Relaxed crystal structures

Pb8PtO8 (P-4m2), relaxed in r2SCAN+rVV10:
{"group": "P-4m2", "cell": {"a": 7.823, "c": 6.196}, "sites": [["Pt", "1d", 0, 0, 0.5], ["Pb", "4j", 0.2442, 0, 0.1981], ["Pb", "4k", 0.2478, 0.5, 0.1952], ["O", "1a", 0, 0, 0], ["O", "1b", 0.5, 0.5, 0], ["O", "2g", 0, 0.5, -0.0153], ["O", "4h", 0.2486, 0.2486, 0]]}

BaPbO2 (C2/c), relaxed in r2SCAN+rVV10:
{"group": "C2/c", "cell": {"a": 7.936, "b": 7.702, "c": 6.359, "beta": 126.44}, "sites": [["Ba", "4e", 0, 0.6338, 0.25], ["Pb", "4e", 0, 0.1206, 0.25], ["O", "8f", 0.2077, 0.9306, 0.2521]]}

Ba3Pb2O3 (I4/mmm), relaxed in r2SCAN+rVV10:
{"group": "I4/mmm", "cell": {"a": 3.865, "c": 25.445}, "sites": [["Ba", "2a", 0, 0, 0], ["Ba", "4e", 0, 0, 0.391], ["O", "2b", 0, 0, 0.5], ["O", "4e", 0, 0, 0.1051], ["Pb", "4e", 0, 0, 0.2094]]}

Ba3Pb2O3 (P4/nmm), relaxed in r2SCAN+rVV10:
{"group": "P4/nmm", "origin": 2, "cell": {"a": 3.907, "c": 73.481}, "sites": [["Pb", "2c", 0.25, 0.25, 0.0134], ["Pb", "2c", 0.25, 0.25, 0.9588], ["Pb", "2c", 0.25, 0.25, 0.068], ["Pb", "2c", 0.25, 0.25, 0.9048], ["Pb", "2c", 0.25, 0.25, 0.1213], ["Pb", "2c", 0.25, 0.25, 0.8527], ["Ba", "2c", 0.25, 0.25, 0.1811], ["Ba", "2c", 0.25, 0.25, 0.7813], ["Ba", "2c", 0.25, 0.25, 0.2562], ["Ba", "2c", 0.25, 0.25, 0.7063], ["Ba", "2c", 0.25, 0.25, 0.3312], ["Ba", "2c", 0.25, 0.25, 0.6313], ["Ba", "2c", 0.25, 0.25, 0.4062], ["Ba", "2c", 0.25, 0.25, 0.5563], ["Ba", "2c", 0.25, 0.25, 0.4812], ["O", "2c", 0.25, 0.25, 0.817], ["O", "2c", 0.25, 0.25, 0.218], ["O", "2c", 0.25, 0.25, 0.7435], ["O", "2c", 0.25, 0.25, 0.2935], ["O", "2c", 0.25, 0.25, 0.6687], ["O", "2c", 0.25, 0.25, 0.3687], ["O", "2c", 0.25, 0.25, 0.5937], ["O", "2c", 0.25, 0.25, 0.4437], ["O", "2c", 0.25, 0.25, 0.5187]]}

Ra3Pb2O3 (P4/nmm), relaxed in r2SCAN+rVV10:
{"group": "P4/nmm", "origin": 2, "cell": {"a": 4.043, "c": 73.328}, "sites": [["Pb", "2c", 0.25, 0.25, 0.0123], ["Pb", "2c", 0.25, 0.25, 0.9627], ["Pb", "2c", 0.25, 0.25, 0.0626], ["Pb", "2c", 0.25, 0.25, 0.9126], ["Pb", "2c", 0.25, 0.25, 0.1124], ["Pb", "2c", 0.25, 0.25, 0.8639], ["Ra", "2c", 0.25, 0.25, 0.1703], ["Ra", "2c", 0.25, 0.25, 0.7908], ["Ra", "2c", 0.25, 0.25, 0.2479], ["Ra", "2c", 0.25, 0.25, 0.7133], ["Ra", "2c", 0.25, 0.25, 0.3255], ["Ra", "2c", 0.25, 0.25, 0.6357], ["Ra", "2c", 0.25, 0.25, 0.403], ["Ra", "2c", 0.25, 0.25, 0.5582], ["Ra", "2c", 0.25, 0.25, 0.4806], ["O", "2c", 0.25, 0.25, 0.8277], ["O", "2c", 0.25, 0.25, 0.2082], ["O", "2c", 0.25, 0.25, 0.7516], ["O", "2c", 0.25, 0.25, 0.2864], ["O", "2c", 0.25, 0.25, 0.6743], ["O", "2c", 0.25, 0.25, 0.3641], ["O", "2c", 0.25, 0.25, 0.5969], ["O", "2c", 0.25, 0.25, 0.4418], ["O", "2c", 0.25, 0.25, 0.5194]]}

Ba3Pb2O3 (P4/nmm), relaxed in r2SCAN+rVV10:
{"group": "P4/nmm", "origin": 2, "cell": {"a": 3.904, "c": 98.052}, "sites": [["Pb", "2c", 0.25, 0.25, 0.0102], ["Pb", "2c", 0.25, 0.25, 0.9692], ["Pb", "2c", 0.25, 0.25, 0.051], ["Pb", "2c", 0.25, 0.25, 0.9282], ["Pb", "2c", 0.25, 0.25, 0.0919], ["Pb", "2c", 0.25, 0.25, 0.8877], ["Pb", "2c", 0.25, 0.25, 0.1319], ["Pb", "2c", 0.25, 0.25, 0.8488], ["Ba", "2c", 0.25, 0.25, 0.1766], ["Ba", "2c", 0.25, 0.25, 0.7952], ["Ba", "2c", 0.25, 0.25, 0.2329], ["Ba", "2c", 0.25, 0.25, 0.739], ["Ba", "2c", 0.25, 0.25, 0.2891], ["Ba", "2c", 0.25, 0.25, 0.6828], ["Ba", "2c", 0.25, 0.25, 0.3454], ["Ba", "2c", 0.25, 0.25, 0.6265], ["Ba", "2c", 0.25, 0.25, 0.4016], ["Ba", "2c", 0.25, 0.25, 0.5703], ["Ba", "2c", 0.25, 0.25, 0.4578], ["Ba", "2c", 0.25, 0.25, 0.5141], ["O", "2c", 0.25, 0.25, 0.822], ["O", "2c", 0.25, 0.25, 0.2042], ["O", "2c", 0.25, 0.25, 0.7669], ["O", "2c", 0.25, 0.25, 0.2609], ["O", "2c", 0.25, 0.25, 0.7108], ["O", "2c", 0.25, 0.25, 0.3172], ["O", "2c", 0.25, 0.25, 0.6546], ["O", "2c", 0.25, 0.25, 0.3735], ["O", "2c", 0.25, 0.25, 0.5984], ["O", "2c", 0.25, 0.25, 0.4297], ["O", "2c", 0.25, 0.25, 0.5422], ["O", "2c", 0.25, 0.25, 0.4859]]}

Ba3Pb2O3 (Cmcm), relaxed in r2SCAN+rVV10:
{"group": "Cmcm", "cell": {"a": 122.727, "b": 5.529, "c": 5.523}, "sites": [["Ba", "4c", 0, 0.25, 0.25], ["Ba", "8g", 0.0225, 0.75, 0.25], ["Ba", "8g", 0.0449, 0.25, 0.25], ["Ba", "8g", 0.0674, 0.7501, 0.25], ["Ba", "8g", 0.0898, 0.2502, 0.25], ["Ba", "8g", 0.1123, 0.7506, 0.25], ["Ba", "8g", 0.1347, 0.252, 0.25], ["Ba", "8g", 0.1572, 0.7573, 0.25], ["O", "4c", 0, 0.75, 0.25], ["O", "8g", 0.0224, 0.25, 0.25], ["O", "8g", 0.0449, 0.75, 0.25], ["O", "8g", 0.0673, 0.2501, 0.25], ["O", "8g", 0.0899, 0.7503, 0.25], ["O", "8g", 0.1121, 0.2506, 0.25], ["O", "8g", 0.1351, 0.7518, 0.25], ["O", "8g", 0.1561, 0.2518, 0.25], ["Pb", "8g", 0.1775, 0.3025, 0.25], ["Pb", "8g", 0.1931, 0.8157, 0.25], ["Pb", "8g", 0.2091, 0.3097, 0.25], ["Pb", "8g", 0.2256, 0.8155, 0.25], ["Pb", "8g", 0.2418, 0.3114, 0.25]]}
